Relaxed point defects in BaGeTeO6 (P312)

Each is one defect in a periodic cell, named by the atoms that it adds and removes. Nearby atoms may have rearranged, and its site needn't be the most stable one. Unless it was free, the lattice is the bulk crystal's, which may come from another functional.

One O vacancy (Ba8Ge8O47Te8, charge +2), loosely relaxed in r2SCAN:
71
Lattice="-5.1098 -8.8503 0 -10.2195 0 0 0 0 -11.6956" pbc="T T T"
O -7.146 -8.827 -9.894
O -9.397 -7.104 -9.944
O -4.144 -7.078 -9.889
O -9.676 -4.46 -9.855
O -4.476 -4.286 -9.92
O -6.646 -2.674 -9.859
O -1.576 -2.694 -9.864
O -9.203 -1.732 -9.901
O -7.098 0 -9.865
O -11.9 -6.057 -9.783
O -4.113 -1.55 -9.758
O -6.602 -6.218 -9.449
Te -7.921 -7.434 -8.878
Ge -4.915 -5.705 -8.884
Te -12.809 -7.415 -8.764
Te -10.201 -2.94 -8.79
Ge -7.677 -1.482 -8.788
Ge -2.5 -1.496 -8.756
Ge -10.351 -5.838 -8.745
Te -5.099 -2.841 -8.737
O -11.246 -7.131 -7.669
O -8.722 -6.182 -7.702
O -10.815 -4.39 -7.662
O -5.614 -4.414 -7.706
O -8.625 -2.733 -7.718
O -3.51 -2.662 -7.653
O -11.161 -1.653 -7.722
O -6.137 -1.669 -7.652
O -8.313 -0.038 -7.716
O -8.039 -8.791 -7.58
O -3.693 -6.246 -7.617
Ba -10.216 -8.846 -5.769
Ba -12.781 -4.45 -5.785
Ba -7.685 -4.379 -5.8
Ba -10.194 -0.058 -5.75
O -14.333 -7.146 -4.022
O -9.224 -7.137 -4.014
O -11.755 -6.152 -4.022
O -6.649 -6.167 -4.035
O -4.538 -4.46 -4.023
O -9.642 -4.446 -4.029
O -6.68 -2.713 -4.032
O -1.571 -2.712 -4.027
O -9.215 -1.725 -4.024
O -4.112 -1.732 -4.02
O -7.091 -0.026 -4.023
O -1.982 -0.031 -4.018
Te -12.76 -7.382 -2.931
Te -7.654 -7.39 -2.926
Ge -10.199 -5.914 -2.932
Ge -5.101 -5.925 -2.933
Te -10.222 -2.969 -2.939
Te -5.111 -2.979 -2.941
Ge -7.658 -1.491 -2.939
Ge -2.562 -1.491 -2.931
O -6.077 -7.151 -1.842
O -11.185 -7.138 -1.843
O -13.765 -6.15 -1.844
O -8.64 -6.136 -1.842
O -10.762 -4.454 -1.844
O -5.688 -4.463 -1.849
O -8.65 -2.709 -1.848
O -3.546 -2.717 -1.843
O -6.127 -1.763 -1.843
O -1.007 -1.742 -1.841
O -8.21 -0.026 -1.84
O -3.124 -0.025 -1.84
Ba -12.703 -4.425 -0.098
Ba -7.675 -4.38 -0.058
Ba -5.166 -0.085 -0.113
Ba -10.189 -0.043 -0.076

One O vacancy (Ba8Ge8O47Te8, charge +1, atomic moments summing to 0.8 μB), loosely relaxed in r2SCAN:
71
Lattice="-5.1098 -8.8503 0 -10.2195 0 0 0 0 -11.6956" pbc="T T T"
O -14.279 -7.063 -10.008
O -4.45 -4.267 -9.977
O -6.678 -2.692 -9.869
O -9.234 -1.747 -9.893
O -7.077 -0.031 -9.859
O -9.232 -7.134 -9.765
O -6.567 -6.152 -9.766
O -11.773 -6.137 -9.825
O -9.656 -4.469 -9.829
O -1.605 -2.715 -9.849
O -4.139 -1.587 -9.784
O -1.991 -0.014 -9.811
Ge -4.946 -5.725 -9.029
Te -12.789 -7.408 -8.799
Te -10.241 -2.965 -8.777
Te -5.117 -2.871 -8.767
Ge -7.701 -1.497 -8.794
Te -7.708 -7.402 -8.674
Ge -10.254 -5.895 -8.7
Ge -2.548 -1.486 -8.738
O -5.668 -4.467 -7.798
O -8.34 -0.028 -7.752
O -3.728 -6.238 -7.718
O -10.848 -4.421 -7.668
O -8.66 -2.724 -7.704
O -3.546 -2.733 -7.673
O -6.163 -1.717 -7.651
O -0.982 -1.699 -7.686
O -11.293 -7.12 -7.626
O -8.742 -6.134 -7.555
O -3.11 -0.074 -7.568
Ba -10.236 -8.846 -5.8
Ba -12.808 -4.486 -5.831
Ba -7.635 -4.331 -5.824
Ba -10.209 -0.052 -5.794
O -9.237 -7.158 -4.002
O -4.119 -7.11 -4.039
O -6.668 -6.152 -4.043
O -11.758 -6.136 -4.014
O -9.616 -4.449 -4.026
O -4.563 -4.421 -4.024
O -11.785 -2.727 -4.036
O -6.682 -2.671 -3.996
O -9.21 -1.709 -4.027
O -4.112 -1.707 -3.998
O -7.1 -0.002 -4.004
O -1.973 -0.031 -4.022
Te -12.778 -7.36 -2.924
Te -7.652 -7.392 -2.933
Ge -10.199 -5.916 -2.933
Ge -5.118 -5.891 -2.944
Te -10.206 -2.964 -2.95
Te -5.114 -2.945 -2.908
Ge -7.66 -1.455 -2.905
Ge -2.55 -1.497 -2.933
O -6.071 -7.139 -1.861
O -3.559 -6.107 -1.86
O -11.215 -1.74 -1.855
O -13.367 -8.843 -1.834
O -11.207 -7.116 -1.829
O -8.647 -6.152 -1.836
O -10.745 -4.447 -1.849
O -5.712 -4.439 -1.846
O -8.643 -2.694 -1.846
O -3.526 -2.728 -1.838
O -6.107 -1.7 -1.813
O -3.098 -0.028 -1.833
Ba -12.666 -4.452 -0.062
Ba -10.193 -8.82 -0.021
Ba -7.696 -4.404 -0.017
Ba -0.054 -0.039 -0.029

One Ba vacancy (Ba7Ge8O48Te8, charge -1, atomic moments summing to 0.9 μB), loosely relaxed in r2SCAN:
71
Lattice="-5.1098 -8.8503 0 -10.2195 0 0 0 0 -11.6956" pbc="T T T"
O -9.244 -7.13 -9.852
O -9.641 -4.444 -9.854
O -6.68 -2.712 -9.85
O -9.209 -1.719 -9.852
O -1.997 -0.013 -9.85
O -4.123 -7.109 -9.846
O -11.771 -6.125 -9.849
O -6.698 -6.069 -9.808
O -4.527 -4.427 -9.846
O -1.611 -2.761 -9.814
O -4.12 -1.702 -9.846
O -7.022 -0.011 -9.813
Te -12.779 -7.38 -8.778
Te -7.655 -7.374 -8.777
Ge -10.219 -5.9 -8.758
Ge -5.114 -5.906 -8.773
Te -10.222 -2.942 -8.782
Te -5.11 -2.948 -8.756
Ge -7.672 -1.466 -8.777
Ge -2.544 -1.472 -8.775
O -11.21 -7.121 -7.67
O -6.085 -7.139 -7.675
O -8.668 -6.15 -7.667
O -3.55 -6.132 -7.672
O -10.777 -4.429 -7.669
O -5.669 -4.437 -7.664
O -8.644 -2.71 -7.675
O -3.538 -2.691 -7.667
O -6.12 -1.716 -7.668
O -0.993 -1.702 -7.677
O -8.248 -0.009 -7.677
O -3.13 -0.007 -7.674
Ba -10.214 -8.846 -5.85
Ba -12.768 -4.426 -5.85
Ba -7.668 -4.428 -5.851
Ba -10.218 -0.001 -5.85
O -9.225 -7.12 -4.031
O -4.131 -7.139 -4.025
O -11.772 -6.148 -4.029
O -6.669 -6.133 -4.026
O -9.659 -4.434 -4.033
O -4.545 -4.443 -4.033
O -6.675 -2.692 -4.037
O -1.57 -2.71 -4.024
O -9.224 -1.702 -4.025
O -4.098 -1.721 -4.034
O -7.084 -0.01 -4.031
O -1.97 -0.011 -4.024
Te -12.781 -7.38 -2.923
Te -7.659 -7.383 -2.919
Ge -10.218 -5.902 -2.942
Ge -5.106 -5.912 -2.924
Te -5.107 -2.953 -2.945
Te -10.211 -2.944 -2.922
Ge -7.67 -1.474 -2.928
Ge -2.547 -1.467 -2.926
O -11.19 -7.133 -1.85
O -6.093 -7.117 -1.85
O -3.521 -6.078 -1.888
O -5.688 -4.43 -1.851
O -8.603 -2.766 -1.892
O -3.532 -2.718 -1.855
O -6.095 -1.708 -1.854
O -1.007 -1.721 -1.85
O -8.22 -0.017 -1.853
O -3.196 -0.015 -1.887
O -8.67 -6.129 -1.846
O -10.796 -4.441 -1.848
Ba -12.773 -4.429 -0.001
Ba -7.665 -4.426 -0.003
Ba -5.109 0.001 -0.004

One Te vacancy (Ba8Ge8O48Te7, charge -6), loosely relaxed in r2SCAN:
71
Lattice="-5.1098 -8.8503 0 -10.2195 0 0 0 0 -11.6956" pbc="T T T"
Ba -7.66 -4.424 -11.529
Ba -15.041 -8.713 -11.441
Ba -10.496 -8.665 -11.433
Ba -12.8 -4.762 -11.434
O -4.213 -6.777 -10.208
O -11.444 -6.23 -10.158
O -7.354 -0.246 -10.18
O -4.524 -4.347 -9.863
O -9.185 -7.2 -9.842
O -6.717 -6.097 -9.835
O -9.581 -4.413 -9.83
O -6.702 -2.757 -9.832
O -1.618 -2.757 -9.841
O -9.315 -1.719 -9.841
O -4.134 -1.647 -9.84
O -1.924 -0.028 -9.845
Te -7.662 -7.364 -8.77
Ge -10.387 -6 -8.764
Ge -4.941 -6.001 -8.796
Te -10.209 -2.962 -8.769
Te -5.13 -2.955 -8.771
Ge -2.557 -1.479 -8.773
Ge -7.669 -1.274 -8.779
O -6.129 -7.211 -7.712
O -8.604 -6.098 -7.706
O -10.828 -4.361 -7.694
O -5.743 -4.413 -7.711
O -8.642 -2.768 -7.706
O -3.497 -2.756 -7.705
O -6.027 -1.719 -7.695
O -0.986 -1.658 -7.698
O -3.186 -0.026 -7.698
O -11.105 -6.801 -7.364
O -3.873 -6.229 -7.411
O -7.994 -0.246 -7.381
Ba -15.061 -8.677 -6.11
Ba -10.507 -8.714 -6.101
Ba -12.762 -4.761 -6.113
Ba -7.665 -4.419 -6.014
O -9.25 -7.144 -4.004
O -4.13 -7.126 -4.008
O -11.773 -6.135 -4.003
O -6.687 -6.117 -4.005
O -9.619 -4.43 -4.003
O -4.524 -4.437 -4.008
O -6.692 -2.727 -4.005
O -1.601 -2.747 -3.998
O -9.228 -1.695 -4.006
O -4.135 -1.667 -3.997
O -7.094 -0.012 -4.003
O -1.934 -0.013 -3.998
Te -12.776 -7.374 -2.928
Te -7.666 -7.397 -2.924
Ge -10.205 -5.891 -2.924
Ge -5.128 -5.891 -2.928
Te -10.239 -2.941 -2.925
Te -5.094 -2.94 -2.924
Ge -7.667 -1.493 -2.924
Ge -2.556 -1.476 -2.924
O -3.558 -6.134 -1.854
O -3.513 -2.747 -1.851
O -0.977 -1.667 -1.852
O -8.241 -0.01 -1.85
O -3.179 -0.013 -1.85
O -11.203 -7.128 -1.848
O -6.081 -7.144 -1.846
O -8.647 -6.117 -1.844
O -10.811 -4.438 -1.844
O -5.712 -4.43 -1.847
O -8.64 -2.73 -1.844
O -6.106 -1.695 -1.843

One Te vacancy (Ba8Ge8O48Te7, charge -5, atomic moments summing to 0.9 μB), loosely relaxed in r2SCAN:
71
Lattice="-5.1098 -8.8503 0 -10.2195 0 0 0 0 -11.6956" pbc="T T T"
Ba -7.665 -4.425 -11.56
Ba -15.08 -8.732 -11.48
Ba -10.473 -8.677 -11.463
Ba -12.79 -4.727 -11.468
O -4.181 -6.817 -10.162
O -11.466 -6.219 -10.141
O -7.352 -0.206 -10.142
O -9.18 -7.182 -9.858
O -6.689 -6.112 -9.851
O -4.534 -4.359 -9.866
O -9.583 -4.417 -9.827
O -1.615 -2.756 -9.836
O -6.705 -2.734 -9.837
O -9.306 -1.722 -9.848
O -4.137 -1.653 -9.837
O -1.929 -0.03 -9.845
Te -7.66 -7.364 -8.776
Ge -10.366 -5.989 -8.77
Ge -4.963 -5.989 -8.793
Te -10.209 -2.96 -8.766
Te -5.131 -2.956 -8.77
Ge -2.559 -1.48 -8.771
Ge -7.677 -1.297 -8.776
O -6.127 -7.198 -7.707
O -8.61 -6.099 -7.711
O -10.806 -4.367 -7.681
O -5.723 -4.431 -7.704
O -3.507 -2.751 -7.702
O -8.639 -2.736 -7.696
O -6.049 -1.727 -7.686
O -0.99 -1.664 -7.696
O -3.18 -0.022 -7.701
O -11.115 -6.826 -7.399
O -3.838 -6.244 -7.441
O -8.022 -0.202 -7.417
Ba -15.106 -8.706 -6.065
Ba -10.473 -8.713 -6.072
Ba -12.753 -4.728 -6.08
Ba -7.672 -4.421 -5.985
O -9.249 -7.143 -4.005
O -4.13 -7.126 -4.01
O -11.773 -6.137 -4.005
O -6.685 -6.12 -4.007
O -9.623 -4.432 -4.005
O -4.525 -4.438 -4.011
O -6.692 -2.727 -4.006
O -1.601 -2.746 -4.001
O -9.227 -1.699 -4.009
O -4.135 -1.669 -3.999
O -7.095 -0.014 -4.006
O -1.937 -0.013 -3.998
Te -12.777 -7.376 -2.928
Te -7.667 -7.396 -2.923
Ge -10.206 -5.893 -2.924
Ge -5.127 -5.892 -2.928
Te -10.239 -2.943 -2.926
Te -5.095 -2.941 -2.925
Ge -7.667 -1.493 -2.925
Ge -2.558 -1.477 -2.924
O -3.56 -6.137 -1.851
O -0.979 -1.67 -1.851
O -11.204 -7.129 -1.848
O -6.083 -7.143 -1.843
O -8.65 -6.119 -1.842
O -10.81 -4.439 -1.842
O -5.709 -4.432 -1.846
O -8.642 -2.728 -1.844
O -3.513 -2.747 -1.85
O -6.107 -1.698 -1.841
O -8.24 -0.013 -1.849
O -3.178 -0.014 -1.848

One Ge vacancy (Ba8Ge7O48Te8, charge -4), loosely relaxed in r2SCAN:
71
Lattice="-5.1098 -8.8503 0 -10.2195 0 0 0 0 -11.6956" pbc="T T T"
Ba -10.218 -8.846 -11.561
Ba -5.137 -8.698 -11.535
Ba -7.513 -4.472 -11.536
Ba -2.669 -4.534 -11.535
O -14.114 -7.142 -10.093
O -6.799 -6.313 -10.074
O -4.636 -4.228 -10.085
O -9.63 -4.432 -9.863
O -1.571 -2.712 -9.871
O -9.225 -1.701 -9.867
O -9.285 -7.189 -9.821
O -11.753 -6.083 -9.825
O -6.732 -2.71 -9.827
O -4.137 -1.638 -9.827
O -7.013 -0.018 -9.826
O -1.948 -0.045 -9.829
Te -12.85 -7.347 -8.77
Te -7.605 -7.321 -8.763
Ge -10.233 -5.937 -8.771
Te -5.092 -3.026 -8.767
Te -10.216 -2.949 -8.778
Ge -7.621 -1.466 -8.775
Ge -2.577 -1.441 -8.779
O -11.17 -7.194 -7.719
O -8.721 -6.076 -7.707
O -10.836 -4.42 -7.694
O -8.631 -2.747 -7.696
O -3.448 -2.69 -7.722
O -11.184 -1.676 -7.7
O -6.065 -1.647 -7.719
O -8.264 -0.087 -7.716
O -3.201 -0.007 -7.72
O -6.357 -7.105 -7.424
O -13.668 -6.379 -7.433
O -5.52 -4.216 -7.426
Ba -10.218 -8.846 -5.984
Ba -5.071 -8.664 -6.019
Ba -7.518 -4.549 -6.021
Ba -2.736 -4.488 -6.023
O -9.247 -7.141 -4.009
O -4.129 -7.129 -4.001
O -11.781 -6.117 -4.009
O -6.665 -6.132 -3.999
O -9.603 -4.432 -4.004
O -4.535 -4.435 -4.002
O -6.692 -2.716 -4.007
O -1.591 -2.738 -4.007
O -9.24 -1.674 -4.004
O -4.117 -1.693 -4.008
O -7.073 -0.01 -4.009
O -1.965 -0.01 -4.008
Te -12.765 -7.374 -2.926
Te -7.671 -7.38 -2.924
Ge -10.216 -5.881 -2.928
Ge -5.109 -5.899 -2.92
Te -10.22 -2.949 -2.932
Te -5.111 -2.941 -2.924
Ge -7.679 -1.479 -2.927
Ge -2.54 -1.485 -2.928
O -10.825 -4.432 -1.851
O -8.632 -2.73 -1.85
O -0.981 -1.681 -1.851
O -11.187 -7.139 -1.843
O -6.088 -7.135 -1.843
O -8.655 -6.123 -1.842
O -3.55 -6.13 -1.843
O -5.688 -4.434 -1.842
O -3.528 -2.718 -1.844
O -6.105 -1.694 -1.841
O -8.25 -0.006 -1.843
O -3.144 -0.015 -1.842

One Ge vacancy (Ba8Ge7O48Te8, charge -3, atomic moments summing to 0.9 μB), loosely relaxed in r2SCAN:
71
Lattice="-5.1098 -8.8503 0 -10.2195 0 0 0 0 -11.6956" pbc="T T T"
Ba -10.214 -8.844 -11.605
Ba -5.141 -8.739 -11.579
Ba -2.627 -4.51 -11.583
Ba -7.55 -4.449 -11.58
O -14.158 -7.147 -10.051
O -6.8 -6.269 -10.04
O -4.594 -4.253 -10.049
O -9.643 -4.437 -9.865
O -1.57 -2.701 -9.873
O -9.217 -1.71 -9.869
O -9.285 -7.183 -9.822
O -11.765 -6.097 -9.827
O -6.713 -2.714 -9.829
O -4.133 -1.651 -9.837
O -7.03 -0.019 -9.838
O -1.957 -0.03 -9.836
Te -12.839 -7.361 -8.773
Te -7.619 -7.323 -8.762
Ge -10.239 -5.926 -8.77
Te -5.083 -3.011 -8.767
Te -10.219 -2.949 -8.779
Ge -7.629 -1.479 -8.775
Ge -2.566 -1.44 -8.78
O -11.193 -7.18 -7.702
O -8.726 -6.088 -7.696
O -10.838 -4.421 -7.696
O -8.633 -2.748 -7.698
O -3.455 -2.681 -7.715
O -11.185 -1.675 -7.702
O -6.07 -1.668 -7.707
O -8.257 -0.082 -7.714
O -3.191 -0.003 -7.714
O -6.327 -7.109 -7.452
O -13.682 -6.349 -7.462
O -5.518 -4.246 -7.455
Ba -5.075 -8.7 -5.976
Ba -7.54 -4.533 -5.983
Ba -2.705 -4.461 -5.976
Ba -10.214 -8.848 -5.942
O -9.243 -7.139 -4.012
O -4.127 -7.125 -4.004
O -11.778 -6.119 -4.011
O -6.664 -6.134 -4
O -9.605 -4.433 -4.01
O -4.537 -4.434 -4.003
O -6.691 -2.712 -4.01
O -1.588 -2.736 -4.009
O -9.238 -1.678 -4.009
O -4.115 -1.697 -4.01
O -7.077 -0.009 -4.012
O -1.967 -0.013 -4.01
Te -12.765 -7.374 -2.926
Te -7.668 -7.382 -2.924
Ge -10.213 -5.884 -2.93
Ge -5.108 -5.899 -2.918
Te -10.217 -2.949 -2.934
Te -5.113 -2.942 -2.924
Ge -7.678 -1.477 -2.928
Ge -2.542 -1.485 -2.929
O -10.816 -4.433 -1.851
O -11.188 -7.136 -1.842
O -6.087 -7.137 -1.842
O -8.656 -6.127 -1.841
O -3.549 -6.129 -1.841
O -5.688 -4.433 -1.841
O -8.634 -2.725 -1.849
O -3.53 -2.716 -1.842
O -6.107 -1.695 -1.84
O -0.984 -1.689 -1.849
O -8.248 -0.006 -1.842
O -3.139 -0.016 -1.84

One interstitial O atom (Ba8Ge8O49Te8, charge -2), loosely relaxed in r2SCAN:
73
Lattice="-5.1098 -8.8503 0 -10.2195 0 0 0 0 -11.6956" pbc="T T T"
Ba -5.071 -0.006 -11.654
Ba -12.841 -4.613 -11.635
Ba -7.692 -4.21 -11.613
Ba -15.265 -8.784 -11.548
O -9.408 -2.16 -10.459
O -3.98 -6.769 -10.087
O -6.742 -6.189 -9.96
O -4.718 -4.345 -9.961
O -2.109 -0.065 -9.963
O -9.645 -4.588 -9.864
O -1.745 -2.852 -9.883
O -9.322 -7.195 -9.79
O -11.785 -6.151 -9.759
O -4.213 -1.69 -9.788
O -6.769 -2.558 -9.702
O -11.694 -8.798 -9.462
Te -10.23 -2.946 -8.997
O -8.975 -0.102 -9.001
Ge -5.151 -5.924 -8.919
Te -7.711 -7.431 -8.816
Ge -2.602 -1.537 -8.814
Te -12.806 -7.433 -8.67
Ge -10.251 -5.891 -8.691
Te -5.171 -2.975 -8.717
Ge -7.56 -1.276 -8.468
O -0.98 -1.656 -7.892
O -6.085 -7.226 -7.843
O -8.72 -2.563 -7.804
O -8.626 -6.171 -7.662
O -3.71 -6.235 -7.667
O -5.737 -4.546 -7.743
O -10.704 -4.298 -7.696
O -3.527 -2.818 -7.708
O -3.136 -0.067 -7.701
O -11.278 -6.824 -7.477
O -6.082 -1.936 -7.402
O -12.729 -8.782 -7.078
Ba -10.102 -0.027 -6.069
Ba -10.269 -8.742 -5.915
Ba -12.691 -4.557 -5.941
Ba -7.718 -4.298 -5.939
O -7.078 -8.828 -4.053
O -14.333 -7.149 -4.053
O -1.597 -2.705 -4.053
O -9.204 -1.711 -4.067
O -9.254 -7.11 -4.001
O -11.767 -6.148 -3.999
O -6.68 -6.077 -4.043
O -9.665 -4.431 -4.037
O -4.488 -4.427 -4.029
O -6.671 -2.727 -4.007
O -4.134 -1.667 -4.005
O -7.032 -0.029 -3.967
Te -7.658 -7.348 -2.952
Ge -5.106 -5.901 -2.974
Te -10.238 -2.928 -2.964
Ge -2.551 -1.441 -2.962
Te -12.772 -7.392 -2.928
Ge -10.216 -5.88 -2.902
Te -5.085 -2.95 -2.927
Ge -7.656 -1.494 -2.935
O -8.251 -8.834 -1.871
O -6.067 -7.146 -1.897
O -3.564 -6.15 -1.875
O -10.824 -4.405 -1.856
O -5.668 -4.446 -1.856
O -8.647 -2.726 -1.899
O -0.973 -1.64 -1.907
O -11.212 -7.112 -1.806
O -8.642 -6.092 -1.84
O -3.503 -2.701 -1.848
O -6.115 -1.74 -1.812
O -8.249 -0.026 -1.839

One interstitial O atom (Ba8Ge8O49Te8, charge -1, atomic moments summing to 0.9 μB), loosely relaxed in r2SCAN:
73
Lattice="-5.1098 -8.8503 0 -10.2195 0 0 0 0 -11.6956" pbc="T T T"
Ba -10.299 -8.815 -11.682
Ba -5.097 -8.742 -11.666
Ba -12.712 -4.593 -11.663
O -9.264 -1.893 -10.107
O -9.151 -7.109 -9.974
O -6.569 -6.158 -9.977
O -9.812 -4.479 -10.043
O -6.689 -2.723 -9.959
O -14.235 -7.065 -9.883
O -4.495 -4.358 -9.898
O -1.711 -2.706 -9.907
O -1.957 -0.019 -9.876
O -11.782 -6.278 -9.85
O -4.188 -1.608 -9.819
O -6.987 -0.059 -9.696
Ge -10.212 -5.927 -8.883
Ge -5.03 -5.88 -8.855
Te -10.316 -2.997 -8.906
Ge -7.777 -1.569 -8.908
Te -7.608 -7.33 -8.839
Te -5.16 -2.925 -8.799
Ge -2.605 -1.434 -8.776
Te -12.759 -7.456 -8.575
O -8.899 -0.21 -8.209
O -8.574 -6.001 -7.853
O -8.71 -2.841 -7.864
O -10.847 -4.459 -7.796
O -5.705 -4.447 -7.763
O -8.218 -8.781 -7.706
O -11.001 -7.105 -7.719
O -6.047 -7.09 -7.749
O -3.529 -6.029 -7.709
O -3.621 -2.628 -7.66
O -6.278 -1.797 -7.695
O -1.041 -1.761 -7.743
O -12.785 -8.28 -6.741
Ba -5.118 -8.844 -5.909
Ba -12.74 -4.397 -5.885
Ba -7.658 -4.379 -5.916
Ba -5.159 -0.078 -5.902
O -4.155 -7.176 -3.998
O -9.295 -7.142 -4.035
O -11.823 -6.106 -4
O -6.702 -6.14 -4.046
O -4.531 -4.468 -4.022
O -9.656 -4.423 -4.048
O -6.661 -2.706 -4.018
O -1.561 -2.689 -4.026
O -9.188 -1.691 -4.03
O -4.102 -1.738 -4.009
O -2.006 -0.018 -4.029
O -7.02 -0.007 -3.943
Te -7.71 -7.388 -2.961
Ge -10.246 -5.879 -2.953
Te -12.792 -7.379 -2.916
Ge -5.146 -5.926 -2.947
Te -5.092 -2.979 -2.92
Te -10.204 -2.924 -2.945
Ge -7.632 -1.478 -2.917
Ge -2.554 -1.483 -2.919
O -6.14 -7.144 -1.866
O -8.69 -6.13 -1.877
O -5.716 -4.461 -1.859
O -10.787 -4.405 -1.859
O -8.621 -2.72 -1.868
O -0.972 -1.666 -1.861
O -3.176 -0.02 -1.856
O -11.234 -7.072 -1.815
O -3.608 -6.166 -1.828
O -3.502 -2.761 -1.844
O -6.085 -1.738 -1.822
O -8.226 -0.024 -1.81
Ba -7.72 -4.446 -0.022

One interstitial Te atom (Ba8Ge8O48Te9, charge +6), relaxed in r2SCAN:
73
Lattice="-5.1098 -8.8503 0 -10.2195 0 0 0 0 -11.6956" pbc="T T T"
Te -10.221 -5.904 -11.691
O -9.413 -7.103 -10.357
O -11.662 -5.999 -10.353
O -9.585 -4.607 -10.352
O -12.226 -8.848 -9.927
O -4.158 -7.056 -9.949
O -6.669 -6.156 -9.925
O -11.772 -2.695 -9.921
O -9.148 -1.722 -9.946
O -2.025 -0.072 -9.945
O -4.66 -4.403 -9.788
O -6.594 -2.608 -9.79
O -4.073 -1.827 -9.783
Te -12.894 -7.444 -8.856
Te -7.547 -7.442 -8.857
Ge -10.222 -5.902 -8.941
Te -10.22 -2.818 -8.853
Ge -5.13 -5.861 -8.757
Ge -7.625 -1.478 -8.756
Ge -2.576 -1.51 -8.75
Te -5.11 -2.948 -8.598
O -11.232 -7.086 -7.992
O -8.694 -6.188 -7.99
O -10.737 -4.436 -7.987
O -8.276 -8.831 -7.768
O -13.728 -6.112 -7.774
O -8.646 -2.764 -7.776
O -6.061 -7.155 -7.73
O -0.989 -1.674 -7.723
O -8.281 -0.024 -7.729
O -5.699 -4.465 -7.583
O -3.503 -2.703 -7.579
O -6.13 -1.682 -7.581
Ba -10.217 -8.787 -5.855
Ba -5.113 -8.84 -5.856
Ba -12.721 -4.459 -5.853
Ba -7.717 -4.456 -5.854
O -4.526 -4.472 -4.129
O -6.716 -2.695 -4.127
O -4.094 -1.687 -4.132
O -4.151 -7.157 -3.976
O -11.779 -2.743 -3.953
O -9.217 -1.654 -3.987
O -1.955 -0.02 -3.991
O -12.139 -8.819 -3.923
O -6.715 -6.114 -3.935
O -9.215 -7.07 -3.706
O -11.75 -6.165 -3.694
O -9.698 -4.428 -3.701
Te -5.11 -2.955 -3.111
Ge -5.094 -5.868 -2.952
Ge -7.632 -1.5 -2.951
Ge -2.6 -1.479 -2.963
Te -7.553 -7.446 -2.854
Te -10.212 -2.795 -2.864
Te -12.888 -7.435 -2.841
Ge -10.219 -5.889 -2.742
O -5.567 -4.41 -1.922
O -3.615 -2.626 -1.932
O -6.139 -1.835 -1.918
O -6.065 -7.069 -1.764
O -3.563 -6.162 -1.772
O -8.667 -2.679 -1.786
O -1.077 -1.714 -1.77
O -8.185 -0.068 -1.756
O -3.114 -0.004 -1.789
O -11.028 -7.1 -1.335
O -8.779 -6.004 -1.332
O -10.849 -4.603 -1.321
Ba -3.022 -4.154 -0.004
Ba -7.203 -4.148 -0.008
Ba -5.11 -0.54 -0.004
Ba -10.215 0 -0.005

One interstitial Te atom (Ba8Ge8O48Te9, charge +4), loosely relaxed in r2SCAN:
73
Lattice="-5.1098 -8.8503 0 -10.2195 0 0 0 0 -11.6956" pbc="T T T"
Te -10.236 -5.944 -11.656
O -9.356 -7.125 -10.093
O -11.709 -6.064 -10.095
O -9.585 -4.525 -9.982
O -12.182 -8.828 -9.914
O -4.159 -7.096 -9.949
O -6.725 -6.174 -9.917
O -4.694 -4.447 -9.857
O -11.747 -2.771 -9.893
O -9.157 -1.725 -9.92
O -2.026 -0.094 -9.948
O -6.599 -2.596 -9.843
O -4.039 -1.878 -9.845
Te -7.623 -7.471 -8.857
Te -12.849 -7.394 -8.863
Ge -5.159 -5.911 -8.792
Te -10.173 -2.908 -8.829
Ge -2.536 -1.554 -8.774
Ge -7.628 -1.454 -8.772
Ge -10.212 -5.89 -8.727
Te -5.11 -2.976 -8.664
O -6.082 -7.204 -7.761
O -11.254 -7.096 -7.828
O -8.671 -6.246 -7.807
O -3.535 -6.09 -7.796
O -10.728 -4.42 -7.758
O -8.601 -2.744 -7.75
O -3.187 -0.052 -7.783
O -13.375 -8.848 -7.743
O -11.183 -1.7 -7.738
O -5.723 -4.48 -7.641
O -3.503 -2.758 -7.635
O -6.096 -1.689 -7.636
Ba -10.227 -8.801 -5.843
Ba -12.729 -4.477 -5.831
Ba -7.716 -4.473 -5.844
Ba -10.223 -0.018 -5.837
O -4.51 -4.469 -4.059
O -6.733 -2.742 -4.061
O -4.137 -1.683 -4.065
O -7.076 -8.84 -3.96
O -14.34 -7.188 -3.938
O -9.198 -7.09 -3.895
O -11.76 -6.227 -3.855
O -6.677 -6.095 -3.921
O -9.716 -4.409 -3.925
O -1.626 -2.733 -3.946
O -9.272 -1.686 -3.941
O -7.033 -0.04 -3.893
Te -5.127 -2.967 -3.036
Ge -10.204 -5.883 -2.939
Ge -5.067 -5.911 -2.911
Te -10.28 -2.905 -2.853
Ge -7.699 -1.541 -2.908
Ge -2.602 -1.44 -2.931
Te -12.812 -7.453 -2.819
Te -7.608 -7.376 -2.843
O -3.638 -2.582 -1.861
O -8.27 -8.818 -1.793
O -6.066 -7.098 -1.763
O -13.729 -6.164 -1.769
O -5.534 -4.443 -1.847
O -8.707 -2.752 -1.786
O -6.197 -1.88 -1.842
O -1.087 -1.724 -1.77
O -8.706 -6.064 -1.66
O -10.854 -4.51 -1.695
O -8.197 -0.079 -1.734
O -11.095 -7.109 -1.565
Ba -7.26 -4.188 -0.007
Ba -2.979 -4.168 -0.014
Ba -5.104 -0.54 -0.007
Ba -10.23 -0.035 -0.008
